Relaxed surfaces of TlLa4Ta4AlTiO20 (P21)

Miller indices refer to the conventional cell with roughly a = 7.8 Å, b = 5.6 Å, c = 18.8 Å, beta = 96.0°. A slab's termination, or an adsorbate's site, needn't be the most stable one. Unless it was free, the lattice is the bulk crystal's, which may come from another functional.

A (001) slab (2 Al, 8 La, 40 O, 8 Ta, 2 Ti and 2 Tl atoms), relaxed in r2SCAN:
62
Lattice="5.5222 0 0 0 7.9158 0 0 0 32.7577" pbc="T T F"
O 4.287 1.616 7.946
O 4.253 6.284 8.017
O 1.615 5.791 8.345
O 1.647 2.162 8.352
La 2.834 0.01 8.978
Ta 0.001 1.977 9.219
Ta 0.005 5.968 9.277
La 2.716 3.999 9.446
O 5.215 3.969 9.479
O 0.39 0.02 9.611
O 4.02 1.724 10.636
O 4.029 6.214 10.714
O 1.228 2.271 10.976
O 1.269 5.691 10.991
O 3.065 3.98 11.933
O 2.495 0.027 12.093
Ti 2.735 1.961 12.209
La 5.494 3.976 12.248
Al 2.761 5.929 12.171
La 5.52 7.895 12.161
O 4.317 1.897 13.339
O 4.275 6.043 13.354
O 1.407 5.836 13.545
O 1.407 2.132 13.572
O 0.051 0.022 14.818
O 5.394 3.964 14.786
Ta 0.055 5.895 14.941
Tl 2.798 7.911 14.892
Ta 0.044 2.048 15.065
O 4.102 2.015 16.345
O 4.117 5.896 16.331
O 1.356 2.02 16.427
O 1.341 5.901 16.412
Ta 2.805 5.868 17.693
Ta 2.817 2.021 17.817
Tl 0.037 0.005 17.865
O 2.812 7.894 17.94
O 2.633 3.951 17.972
O 4.168 2.08 19.213
O 4.168 5.784 19.186
O 1.514 1.873 19.403
O 1.556 6.019 19.419
La 2.733 3.94 20.51
Ti 5.496 5.955 20.549
La 2.759 0.021 20.596
Al 5.522 1.986 20.586
O 5.256 7.889 20.665
O 0.304 3.936 20.825
O 4.03 2.224 21.767
O 3.989 5.645 21.782
O 1.268 1.702 22.044
O 1.259 6.192 22.121
O 3.151 7.896 23.147
O 2.453 3.947 23.279
La 5.477 3.916 23.312
Ta 2.766 1.948 23.481
Ta 2.762 5.939 23.538
La 0.073 7.906 23.78
O 4.376 2.125 24.413
O 4.408 5.754 24.406
O 1.492 1.632 24.741
O 1.526 6.3 24.812

A (100) slab (4 Al, 16 La, 80 O, 16 Ta, 4 Ti and 4 Tl atoms), relaxed in r2SCAN:
124
Lattice="5.5222 0 0 0 18.8843 0 0 0 31.0737" pbc="T T F"
Tl 0.092 16.44 7.366
O 2.96 16.293 7.788
La 3.075 13.969 8.23
O 5.301 14.004 8.178
O 3.22 11.204 8.318
La 5.327 9.564 8.566
O 4.086 4.797 8.728
O 1.149 7.584 8.697
O 4.126 7.637 8.667
Ta 5.412 6.143 9.071
O 4.287 2.164 9.311
O 1.434 18.3 9.265
O 1.327 4.888 9.375
O 4.28 18.232 9.414
O 1.427 2.221 9.47
Ti 2.863 3.465 9.499
Ta 2.796 16.953 9.549
Ta 0.052 0.762 9.693
O 1.503 15.41 9.849
O 1.513 12.811 9.974
Al 0.091 14.153 10.026
Ta 2.794 11.379 10.135
O 4.095 15.35 10.062
O 1.38 9.928 10.256
O 4.167 12.74 10.418
O 4.078 9.82 10.521
La 2.726 7.772 10.587
O 5.104 6.327 10.903
O 3.068 3.785 11.229
La 0.107 3.656 11.308
O 0.019 1.037 11.491
O 2.725 17.044 11.635
La 2.811 14.427 11.843
O 0.266 14.208 12.019
O 2.427 11.516 12.271
La 0.071 10.148 12.393
O 1.307 8.101 12.536
O 1.382 5.262 12.773
O 4.162 8.049 12.757
Ta 5.506 6.646 12.971
O 1.381 2.669 13.165
Al 2.81 3.981 13.258
O 4.203 5.269 13.275
O 4.294 2.71 13.352
Ta 0.077 1.213 13.539
Ta 2.85 17.374 13.461
O 4.2 18.707 13.524
O 1.428 18.671 13.57
O 4.158 15.829 13.666
Ti 0.066 14.508 13.819
O 3.954 13.229 13.893
O 1.59 15.701 13.863
Ta 2.721 11.753 14.141
O 4.114 10.38 14.309
O 1.293 13.054 14.43
O 1.419 10.261 14.516
La 2.683 8.231 14.688
O 0.337 6.894 14.842
O 2.501 4.15 15.117
La 0.116 4.131 15.249
Tl 2.841 1.518 15.439
O 0.12 1.568 15.435
O 2.882 17.316 15.639
Tl 0.08 17.366 15.634
La 2.877 14.753 15.825
O 5.262 14.735 15.957
O 3.098 11.99 16.232
La 5.444 10.653 16.386
O 4.054 5.83 16.643
O 4.18 8.623 16.557
O 1.353 8.504 16.765
Ta 5.482 7.131 16.933
O 4.351 3.184 17.211
O 1.193 5.655 17.18
Ti 2.827 4.376 17.254
O 1.397 3.055 17.408
O 1.439 0.177 17.55
O 4.189 0.213 17.504
Ta 2.838 17.671 17.535
Ta 0.089 1.51 17.613
O 1.532 16.175 17.721
O 1.442 13.616 17.798
Al 0.048 14.904 17.816
O 4.142 16.216 17.909
Ta 2.745 12.238 18.103
O 1.401 10.835 18.317
O 4.143 13.622 18.301
O 4.068 10.783 18.538
La 2.832 8.737 18.681
O 5.188 7.368 18.803
O 3.027 4.677 19.055
La 0.049 4.457 19.231
O 5.486 1.84 19.438
O 2.781 17.847 19.583
O 0.307 15.099 19.844
La 2.868 15.228 19.765
O 2.343 12.558 20.171
La 5.487 11.113 20.487
O 1.317 9.064 20.552
O 1.406 6.144 20.656
O 4.141 8.956 20.817
Ta 0.033 7.505 20.938
O 1.334 3.534 21.012
Al 2.852 4.731 21.047
O 4.275 6.073 21.099
O 4.264 3.475 21.225
Ta 2.814 18.122 21.38
Ta 0.035 1.932 21.525
Ti 0.102 15.419 21.574
O 4.188 16.663 21.603
O 1.518 0.653 21.66
O 4.088 13.997 21.699
O 4.195 0.584 21.809
O 1.526 16.72 21.763
Ta 2.651 12.742 22.003
O 1.325 14.087 22.346
O 1.365 11.248 22.407
O 3.91 11.3 22.377
La 2.566 9.32 22.508
La 0.314 4.915 22.844
O 0.459 7.68 22.755
O 2.54 4.88 22.896
O 0.199 2.591 23.285
Tl 2.853 2.445 23.708

A (113) slab (6 Al, 24 La, 120 O, 24 Ta, 6 Ti and 6 Tl atoms), relaxed in r2SCAN with the first 65 atoms held:
186
Lattice="9.6517 0 0 -1.8315 23.8729 0 0 0 26.0764" pbc="T T F"
O 1.526 2.602 11.089
La 1.462 19.25 11.132
O 4.466 15.457 11.382
O 6.938 16.704 11.506
O 2.168 10.66 11.58
O 5.742 7.052 11.725
Ta 6.339 8.897 11.673
O 6.971 10.77 11.721
O 8.692 3.649 11.777
Al 4.74 5.407 11.808
La -0.212 10.685 11.797
O 7.212 0.042 11.865
Ta 3.186 1.747 11.927
O 1.15 7.406 11.913
O 2.127 16.864 11.942
O 3.796 20.024 11.922
O 0.612 23.834 11.852
O 3.853 3.697 11.993
Ta 6.302 14.898 12.006
Ti 7.9 18.395 11.98
O -0.903 20.196 11.98
Ta -0.218 22.055 12.037
O 0.7 12.972 12.168
O 5.558 13.13 12.247
La 3.122 13.277 12.205
O 8.164 8.377 12.35
O 1.473 21.287 12.599
La 1.522 4.614 12.703
O 8.089 14.417 12.746
Tl 6.194 21.226 12.744
O 4.887 1.293 12.769
Tl -0.045 1.168 12.861
O 6.299 4.684 12.937
O -0.333 17.548 12.875
La 4.608 17.763 12.924
O 8.867 5.835 13.121
La 3.125 9.203 13.29
O 3.792 5.862 13.421
Ta -0.045 7.59 13.478
O 5.62 9.281 13.508
Ta 6.331 0.307 13.609
Ti 7.941 4.034 13.58
O 6.899 18.547 13.602
O 2.13 18.857 13.6
O 3.78 22.455 13.6
O 2.512 2.203 13.703
O 0.723 9.419 13.724
Al 1.458 17.029 13.742
Ta 2.945 20.629 13.699
O -0.962 22.483 13.696
O 3.756 11.495 13.765
O 8.637 11.745 13.838
O 5.804 15.558 13.759
O 7.178 2.32 13.947
Ta -0.132 13.548 13.866
O 0.858 15.204 13.874
La 6.234 11.597 13.951
O 0.164 3.421 14.294
La 4.793 3.237 14.354
O 3.211 16.517 14.439
O 4.631 19.8 14.507
O 1.373 6.661 14.573
La 7.954 16.453 14.694
O 6.187 23.677 14.651
O 1.306 12.66 14.944
O 0.222 12.747 6.888
Tl 0.745 5.206 7.061
Tl 0.803 0.545 7.608
O 5.813 5.614 7.62
O 7.88 18.401 7.717
O 8.804 9.857 7.835
O 5.286 2.518 7.865
O 5.275 13.033 7.889
O 0.652 19.774 7.981
O 2.057 23.094 7.995
Ta 0.129 11.497 8.119
La 3.293 13.597 8.151
O 0.835 3.142 8.345
O 2.4 6.391 8.371
Ta -0.142 17.88 8.453
O 7.07 22.793 8.466
Ta 4.802 0.771 8.619
Ta 6.115 4.13 8.598
O 4.486 9.789 8.614
O 1.919 11.253 8.577
O -0.531 16.054 8.57
O 5.459 19.423 8.624
O 4.054 15.84 8.664
Ti 1.594 21.245 8.65
Al 8.389 8.518 8.808
O 7.928 4.076 9.03
La 4.444 7.36 8.984
La 6.038 17.318 9.065
La 7.477 20.538 9.111
O 6.41 0.212 9.155
O 1.705 17.456 9.25
O -0.306 7.235 9.303
O 2.935 20.437 9.452
O 2.28 8.616 9.697
O 6.95 8.568 9.745
O -0.694 12.194 9.658
La 6.193 12.179 9.677
O 8.896 1.353 9.832
Ta 3.175 10.28 9.86
Ta 0.028 3.063 9.982
Ti 1.653 6.703 10.016
O 0.491 21.49 10.028
O 3.938 1.38 10.075
O 3.864 12.212 10.122
O 2.068 14.603 10.099
O -0.685 18.375 10.145
Ta 6.225 23.341 10.126
O 5.591 4.871 10.205
O 7.006 14.32 10.244
Ta 2.993 16.372 10.189
Al 4.614 19.908 10.193
O 5.422 21.61 10.181
O 0.651 5.101 10.391
O 4.11 17.983 10.422
La -0.323 14.698 10.471
O 3.331 6.244 10.784
La 7.972 5.866 10.924
O 6.434 19.181 10.907
O 7.838 22.64 10.99
O 4.532 9.418 11.129
O 3.863 13.901 14.863
O 8.557 7.915 15.111
O 2.533 4.256 15.231
O 5.44 0.817 15.282
Ta 3.193 6.032 15.304
O 8.345 14.016 15.349
O 0.892 0.749 15.359
Al 1.552 2.603 15.351
O 7.717 4.699 15.444
O 3.743 7.996 15.359
Ti 4.518 15.77 15.363
O 0.745 17.362 15.417
O 5.574 17.311 15.547
O 2.295 21.149 15.455
Ta 7.792 22.833 15.523
La 6.171 7.805 15.581
Ta 3.117 12.251 15.578
O 6.974 21.079 15.588
La 0.07 10.362 15.806
Ta 6.123 19.313 15.766
O 5.001 5.676 15.95
O 2.448 10.444 16.051
O 5.026 11.621 16.135
O 7.857 18.489 16.307
La 8.066 1.863 16.414
O 3.139 2.003 16.494
O 5.658 3.136 16.625
O 7.55 10.609 16.634
La -0.038 6.415 16.737
O -0.318 22.309 16.713
La 1.503 15.097 16.839
Ti 4.781 1.101 16.923
O 0.569 2.664 16.949
Ta 6.658 4.754 16.984
O -1.028 16.095 16.957
Ta -0.009 17.999 16.987
O 2.366 6.405 17.073
Al 8.258 14.35 17.129
O 3.947 15.555 17.098
Ta 1.476 21.512 17.067
O 7.143 23.659 17.194
O 7.175 6.619 17.311
O 0.595 8.571 17.28
O 3 12.991 17.32
O 5.298 19.575 17.321
O 0.545 19.771 17.266
La 2.835 8.616 17.471
Ta 5.946 10.818 17.536
O 1.925 23.454 17.459
O 5.267 9.101 17.558
O 6.644 13.954 17.591
La 1.573 0.742 17.673
O 0.081 13.703 17.737
O 6.262 0.903 17.916
O 7.836 3.994 18.109
O 1.115 17.087 18.153
O 2.595 21.05 18.432
La 4.777 13.951 18.545
Tl 5.109 22.501 18.565
Tl 3.487 18.839 18.833
O 5.528 11.717 19.078

A (011) slab (8 Al, 32 La, 160 O, 32 Ta, 8 Ti and 8 Tl atoms), relaxed in r2SCAN with the first 84 atoms held:
248
Lattice="15.8317 0 0 -2.022 19.571 0 0 0 26.2569" pbc="T T F"
O 3.738 13.953 11.149
O 11.653 13.953 11.149
Ta 0.023 18.272 11.141
Ta 7.939 18.272 11.141
O 5.777 5.627 11.297
O 13.693 5.627 11.297
O 2.156 5.642 11.583
O 10.072 5.642 11.583
La 5.939 11.003 11.759
La 13.855 11.003 11.759
Tl 0.001 1.452 11.917
Tl 7.917 1.452 11.917
La 1.955 10.714 11.878
La 9.871 10.714 11.878
O 3.783 16.423 11.936
O 11.699 16.423 11.936
O 0.093 16.47 11.962
O 8.009 16.47 11.962
O 0.021 4.095 12.344
O 7.937 4.095 12.344
O 5.801 8.243 12.478
O 13.717 8.243 12.478
O 2.071 8.355 12.476
O 9.987 8.355 12.476
Al 1.953 4.038 12.634
Ti 5.861 4.05 12.645
Al 9.869 4.038 12.634
Ti 13.777 4.05 12.645
O 5.873 14.842 12.626
O 13.789 14.842 12.626
O 3.88 19.217 12.739
O 11.796 19.217 12.739
O 0.008 19.218 12.753
O 7.924 19.218 12.753
O 3.996 4.104 12.864
O 11.911 4.104 12.864
Ti 0.033 14.717 12.904
Al 3.941 14.733 12.901
Ti 7.949 14.717 12.904
Al 11.856 14.733 12.901
O -0.125 10.146 13.118
O 7.791 10.146 13.118
O 4.045 10.322 13.139
O 11.961 10.322 13.139
O 1.898 14.553 13.059
O 9.814 14.553 13.059
O -0.372 12.849 13.503
O 7.544 12.849 13.503
O 1.913 2.436 13.718
O 9.829 2.436 13.718
La -0.046 7.792 13.693
La 7.87 7.792 13.693
Tl 5.893 17.295 13.699
Tl 13.809 17.295 13.699
O 6.006 2.539 13.807
O 13.922 2.539 13.807
O 4.153 13.052 13.816
O 12.069 13.052 13.816
La 3.938 7.971 13.95
La 11.854 7.971 13.95
O 6.265 5.296 14.159
O 14.181 5.296 14.159
O 1.741 4.956 14.313
O 9.657 4.956 14.313
O 3.96 0.764 14.401
O 11.876 0.764 14.401
Ta 5.871 0.457 14.536
Ta 13.787 0.457 14.536
Ta 2.025 0.552 14.548
Ta 9.941 0.552 14.548
O 1.938 11.491 14.458
O 9.854 11.491 14.458
O -0.015 0.706 14.568
O 7.901 0.706 14.568
Ta -0.031 11.331 14.725
Ta 7.885 11.331 14.725
O -0.112 15.358 14.699
O 7.804 15.358 14.699
O 3.981 15.493 14.681
O 11.897 15.493 14.681
Ta 3.923 11.403 14.791
Ta 11.839 11.403 14.791
O 5.901 11.28 15.091
O 13.817 11.28 15.091
O -0.177 11.447 7.907
O 7.72 11.411 7.912
O 3.968 11.675 7.911
Tl 6.015 18.335 8.106
Tl -1.801 18.377 8.107
O 11.931 14.3 8.432
O -0.536 14.383 8.447
O 8.016 14.381 8.443
O 9.89 3.829 8.507
O 1.979 3.865 8.546
O 5.812 3.96 8.617
O 13.713 3.952 8.613
O 4.276 14.561 8.605
La 3.93 9.708 8.732
La -0.022 9.44 8.778
La 7.832 9.4 8.778
O 14.402 7 8.926
La 11.861 9.348 8.872
O 3.896 2.087 8.984
O 11.808 2.082 9.003
O 9.576 6.568 9.046
O 6.551 6.988 8.956
O 1.524 6.623 9.051
O -0.053 2.33 9.194
O 7.853 2.329 9.195
Ta -0.056 12.834 9.25
Ta 7.873 12.755 9.28
O 1.907 13.076 9.295
Ta 5.815 2.107 9.412
Ta 13.726 2.088 9.427
O 9.897 12.571 9.444
Ta 3.897 12.953 9.357
O 4.161 17.125 9.438
O 12.112 17.07 9.409
Ta 9.869 2.141 9.476
Ta 1.959 2.151 9.473
La -0.101 4.89 9.497
La 7.816 4.906 9.519
O 7.679 17.028 9.498
O -0.192 17.053 9.52
La 11.743 4.743 9.641
Ta 11.792 12.981 9.632
La 3.86 4.72 9.725
O 6.019 0.294 9.842
O 13.938 0.282 9.829
O 9.88 9.16 9.849
O 5.946 12.767 9.834
O 1.87 0.283 9.865
O 9.776 0.271 9.853
O 1.974 9.187 9.88
O 13.765 12.64 9.871
La 9.536 15.631 9.923
O 5.858 9.335 9.972
O 13.818 9.33 9.972
La 13.948 15.519 10.21
O 3.947 7.331 10.27
O 11.88 7.424 10.295
O 11.802 10.977 10.315
La 5.872 15.448 10.285
La 1.93 15.551 10.289
O 7.959 11.008 10.539
O 0.066 11.085 10.52
O 3.835 11.139 10.508
Ta 1.972 7.325 10.739
Ta 5.88 7.426 10.702
Ta 13.878 7.401 10.728
Ta 9.836 7.308 10.78
O 9.843 18.116 10.768
O 1.946 18.135 10.851
O 5.59 2.9 11.033
O 13.526 2.89 11.046
O 2.286 3.038 11.043
O 10.193 3.059 11.028
O 0.097 14.022 11.006
O 8.081 14.006 10.998
Ta 3.907 18.143 11.007
Ta 11.812 18.058 10.988
O 0.004 7.436 11.142
O 7.918 7.43 11.113
O 13.831 18.15 11.146
O 5.919 18.165 11.146
La 0.011 3.418 15.005
La 7.969 3.527 15.012
O 9.806 7.642 15.016
La 3.902 3.274 15.054
La 11.616 3.502 15.057
O 1.827 7.717 15.233
O 6.008 7.912 15.205
O 13.952 7.864 15.275
La 5.853 14.257 15.342
La 9.946 14.332 15.447
La 13.803 14.301 15.374
La 2.027 14.443 15.403
O -0.01 18.479 15.507
O 3.885 18.463 15.551
O 7.952 18.465 15.566
O 11.801 18.467 15.599
O 3.967 6.018 15.693
O 11.893 6.084 15.866
O 3.874 9.636 15.89
O 11.726 9.695 15.87
O 9.923 1.802 16.137
O 0.021 9.902 16.129
O 8.086 9.903 16.071
O 5.894 1.642 16.222
O 2.258 1.687 16.155
O -0.02 5.781 16.23
Ta 1.985 5.894 16.212
Ta 5.939 6.146 16.175
O 7.894 6.13 16.191
O 0.287 12.684 16.166
O 7.868 12.683 16.175
Ta 13.856 6.187 16.266
O 13.586 1.644 16.392
Ta 9.868 6.346 16.387
O 3.604 12.361 16.415
O 11.366 12.368 16.413
O 5.94 16.541 16.424
O 13.888 16.561 16.484
O 1.957 16.671 16.471
O 9.876 16.466 16.551
O 5.912 4.251 16.725
Ta 3.951 16.856 16.73
Ta 7.899 16.869 16.739
Ta 11.891 16.782 16.774
Ta -0.002 17.019 16.773
O 2.26 4.157 16.935
La 6.03 9.413 16.949
O 13.599 4.227 16.982
O 9.897 4.414 16.95
La 1.963 9.1 17.056
La 13.66 9.542 17.117
O 12.073 14.61 17.337
O 3.865 14.919 17.26
O 0.122 15.01 17.449
Al 9.7 2.773 17.588
O 7.831 14.851 17.552
Ti 6.005 2.644 17.655
O 2.093 7.01 17.725
O 5.729 7.237 17.666
O 10.002 7.592 17.713
La 10.053 10.274 17.671
Al 2.442 2.502 17.758
Ti 13.219 2.643 17.761
O 13.811 7.257 17.76
Al 12.412 12.853 17.843
Ti 7.417 13.112 17.948
Ti 0.203 13.326 17.884
Al 3.759 13.297 17.895
O 7.941 2.605 18.003
O 14.209 12.812 17.998
O 4.239 2.543 18.147
O 11.49 2.596 18.158
O 5.553 12.879 18.162
O 11.923 17.562 18.314
O 4.136 17.672 18.29
O 7.746 17.705 18.282
O -0.062 17.91 18.275
O 2.013 13.018 18.44
O 12.059 11.153 18.451
O 8.48 11.821 18.617
O 1.104 2.09 18.715
Tl 5.929 18.971 19.289
Tl 0.434 0.052 19.498

A (013) slab (6 Al, 24 La, 120 O, 24 Ta, 6 Ti and 6 Tl atoms), relaxed in r2SCAN with the first 62 atoms held:
186
Lattice="7.9158 0 0 -2.022 25.0396 0 0 0 27.607" pbc="T T F"
O 5.777 12.452 11.99
O 3.955 14.51 11.961
Ta 1.971 14.275 12.213
Ta 5.925 14.369 12.238
O 1.849 16.248 12.247
O 0.021 10.621 12.29
O 2.156 12.345 12.256
O 6.018 16.36 12.385
Al 1.953 10.447 12.529
Ti 5.861 10.453 12.544
O -0.007 14.086 12.476
O 3.956 2.54 12.728
Ta 5.871 6.397 12.737
O 3.96 6.732 12.745
O 2.014 4.542 12.788
O 5.886 4.53 12.795
Ta 2.025 6.478 12.788
O 1.913 8.536 12.834
O 3.996 10.409 12.765
O 0.015 2.429 12.865
O -0.015 6.609 12.872
O -0.372 21.716 12.904
O 2.115 0.609 13.041
O 5.805 0.577 12.997
Ta 5.891 2.528 12.985
O 6.006 8.592 12.958
O 5.873 23.892 12.953
Ta 2.045 2.589 13.059
O 1.938 20.081 13.195
O 1.898 23.447 13.223
Ti 0.033 23.662 13.152
Al 3.941 23.677 13.156
O 4.153 21.767 13.274
Ta -0.031 19.823 13.369
Ta 3.923 19.861 13.459
O 3.823 17.858 13.559
O 0.093 17.915 13.655
O 5.901 19.623 13.679
O 5.801 14.323 14.167
O 2.071 14.425 14.212
O 1.741 10.568 14.439
O 6.265 10.941 14.443
La 3.909 8.552 14.473
La -0.003 8.527 14.597
O 2.111 6.709 14.726
O 5.801 6.662 14.699
La 1.955 16.815 14.67
La 5.939 17.128 14.684
O 2.03 2.764 14.919
O 5.902 2.769 14.907
Tl 0.001 4.753 14.926
Tl -0.001 0.622 14.963
O -0.112 23.483 15.05
La -0.046 13.4 15.077
O 3.981 23.613 15.09
O 0.117 20.309 15.24
La 5.897 21.865 15.318
La 1.985 21.984 15.278
La 3.938 13.453 15.385
O 3.738 20.058 15.379
O -0.125 15.776 15.552
O 4.045 15.927 15.646
O 5.972 15.676 7.456
O 1.945 15.502 7.61
O 1.967 19.01 7.657
O 5.93 19.183 7.738
O 5.937 8.125 8.341
O -0.085 13.677 8.332
Ta 1.991 17.302 8.286
Ta 5.923 17.464 8.293
O 1.96 8.185 8.386
O 3.944 10.196 8.372
Al 1.691 13.962 8.406
Ti 5.973 14.152 8.413
O 3.967 6.248 8.495
O 1.992 12.074 8.527
O -0.023 6.227 8.643
O -0.012 10.214 8.64
O 4.134 13.876 8.621
O -0.024 17.199 8.648
O 3.968 17.172 8.593
O 2.015 4.305 8.711
Ta 1.997 10.062 8.729
O 1.947 0.371 8.774
O 5.902 4.228 8.787
Ta 5.855 9.972 8.755
O 5.923 11.974 8.807
Ta 5.934 6.116 8.895
Ta 2.095 6.192 8.904
O 0.066 2.301 9.072
Ti 1.952 2.363 9.102
O 1.962 23.549 9.079
O 5.998 0.432 9.156
O 3.969 2.183 9.164
Al 5.844 2.391 9.2
O 0.017 21.616 9.187
O 3.892 21.602 9.215
O 5.895 23.447 9.305
Ta -0.015 23.558 9.273
Ta 3.901 23.529 9.408
La 1.954 20.316 9.808
La 5.917 20.43 9.929
O 2 17.908 10.112
O 5.886 17.958 10.125
La 3.909 12.33 10.208
La -0.055 12.247 10.326
O 1.757 14.125 10.259
O 6.234 14.548 10.276
O 5.707 10.047 10.578
O 2.151 10.274 10.554
Tl 0.015 4.298 10.712
O 2.09 6.431 10.736
O 5.863 6.444 10.731
Tl 0.027 8.325 10.723
O 1.947 2.149 10.943
La 3.986 0.66 11.05
O 6.004 2.292 11
La -0.032 17.172 11.145
O 0.071 23.947 11.054
La -0.018 0.511 11.18
O 3.789 23.725 11.219
La 3.949 17.179 11.251
O -0.086 19.515 11.336
O 4.027 19.597 11.413
O 5.784 8.77 16.146
Ta 1.974 10.634 16.342
O 3.969 10.754 16.338
O 2.101 8.656 16.402
Ta 5.982 10.71 16.38
O 1.844 12.528 16.424
O 0.024 7.069 16.53
O 0.008 10.33 16.471
O 6.008 12.635 16.549
Al 2.037 6.775 16.652
Ti 5.777 6.778 16.698
O 5.977 4.981 16.825
Ta 5.885 2.69 16.924
O 3.933 3.018 16.933
O 1.912 4.965 16.86
O 3.925 6.79 16.918
Ta 1.98 2.7 16.954
O -0.015 2.974 16.982
O -0.505 17.995 16.95
O 5.929 23.746 16.991
O 4.283 18.047 17.142
O 3.801 21.895 17.15
O 1.925 23.905 17.071
O 1.953 0.878 17.163
O 5.955 0.881 17.161
Al 3.923 19.976 17.221
O 5.901 20.214 17.193
O 0.112 21.934 17.237
O 1.936 16.486 17.335
O 1.909 19.719 17.275
Ti -0.007 20.019 17.273
Ta 3.864 23.827 17.254
Ta -0.048 23.858 17.425
Ta -0.022 16.159 17.575
Ta 3.915 16.153 17.629
O 0.119 14.218 17.717
O 3.734 14.187 17.733
O 5.89 15.884 17.914
O 6.051 10.476 18.328
La 3.868 4.86 18.427
La 0.024 4.953 18.421
La 0.116 8.619 18.363
O 1.912 10.527 18.37
O 1.646 6.928 18.634
O 6.253 7.06 18.572
O 5.871 3.449 18.73
O 1.991 3.394 18.783
La 1.809 13.01 18.936
La 6.033 13.311 18.909
La 5.869 18.355 18.983
La 4.01 9.954 19.145
O -0.071 19.658 19.087
O 3.97 19.758 19.095
O 4.18 23.924 19.067
La 2.017 18.47 19.221
O -0.309 23.994 19.189
O 0.122 16.791 19.349
O 3.755 16.743 19.443
O 3.99 11.944 19.745
Tl 5.504 21.893 19.681
Tl 7.811 0.595 19.758
O -0.105 12.654 19.961
